Relaxed point defects in HfZrO4 (P21)

Each is one defect in a periodic cell, named by the atoms that it adds and removes. Nearby atoms may have rearranged, and its site needn't be the most stable one. Unless it was free, the lattice is the bulk crystal's, which may come from another functional.

One O vacancy (Hf16O63Zr16), relaxed in r2SCAN:
95
Lattice="-0.0045 0 10.5335 10.1007 0 5.266 0.0067 10.1568 -15.8003" pbc="T T T"
O 0.2 8.976 -11.745
Hf 1.209 10.129 -10.325
O 2.197 8.323 -9.82
O 4.87 8.886 -9.116
Zr 6.253 7.624 -8.055
Zr 1.183 7.604 -8.045
O 2.894 8.317 -7.189
O 7.949 8.305 -7.184
O 0.187 6.309 -6.663
O 5.242 6.349 -6.665
O 0.201 8.873 -6.465
O 5.254 8.89 -6.462
O 2.859 5.807 -5.957
Hf 3.882 7.617 -5.43
Hf 8.935 7.644 -5.439
Hf 1.174 5.067 -5.084
Hf 1.174 10.155 -5.091
O 2.201 8.352 -4.558
O 7.252 8.359 -4.552
O 4.861 6.355 -4.052
O 9.906 6.35 -4.053
O 4.872 8.894 -3.853
O 9.923 8.879 -3.842
O 2.158 5.794 -3.335
O 7.216 5.794 -3.332
Zr 1.183 2.547 -2.798
Zr 1.18 7.644 -2.798
Zr 6.23 7.63 -2.791
Zr 3.862 5.085 -2.463
Zr 8.905 5.076 -2.47
Zr 8.916 10.152 -2.463
O 2.883 3.242 -1.923
O 2.887 8.324 -1.911
O 7.939 8.328 -1.917
O 0.176 1.266 -1.416
O 5.236 6.349 -1.404
O 0.194 6.383 -1.395
O 0.192 3.82 -1.202
O 5.229 3.814 -1.202
O 5.24 8.891 -1.199
O 2.861 5.796 -0.69
O 7.91 5.803 -0.691
Hf 3.866 2.544 -0.156
Hf 3.887 7.606 -0.159
Hf 8.925 7.614 -0.155
Hf 1.171 5.076 0.183
Hf 6.223 5.071 0.173
O 2.171 3.248 0.7
O 7.217 3.252 0.697
O 7.24 8.347 0.704
O 4.849 1.269 1.218
O 4.859 6.344 1.214
O 9.907 6.349 1.217
O 4.855 3.808 1.415
O 9.911 3.81 1.418
O 9.916 8.885 1.4
O 2.16 5.775 1.937
O 7.214 5.775 1.935
O 2.126 0.677 1.965
Zr 1.156 2.535 2.5
Zr 6.229 2.55 2.475
Zr 3.858 0.005 2.801
Zr 3.867 5.083 2.807
Zr 8.926 5.098 2.808
O 2.889 3.252 3.343
O 7.937 3.251 3.342
O 5.222 1.268 3.866
O 0.213 3.719 4.072
O 5.251 3.814 4.064
O 7.904 0.73 4.569
O 2.805 0.774 4.55
O 7.918 5.813 4.578
Hf 8.922 2.545 5.098
Hf 3.872 2.555 5.096
Hf 6.216 0.005 5.445
Hf 6.227 5.088 5.437
O 2.199 3.282 5.989
O 7.24 3.276 5.97
O 4.832 1.273 6.476
O 9.9 1.273 6.482
O 4.861 3.817 6.675
O 9.905 3.807 6.685
O 2.168 0.701 7.224
O 7.186 0.721 7.195
Zr 6.217 2.552 7.734
Zr 8.925 0.054 8.046
Zr 3.875 0.004 8.081
O 7.908 3.268 8.615
O 5.24 1.272 9.139
O 7.936 0.719 9.829
O 2.859 0.723 9.855
Hf 8.907 2.519 10.358
Hf 6.225 0.007 10.706
O 9.939 1.27 11.683
O 7.223 0.718 12.458
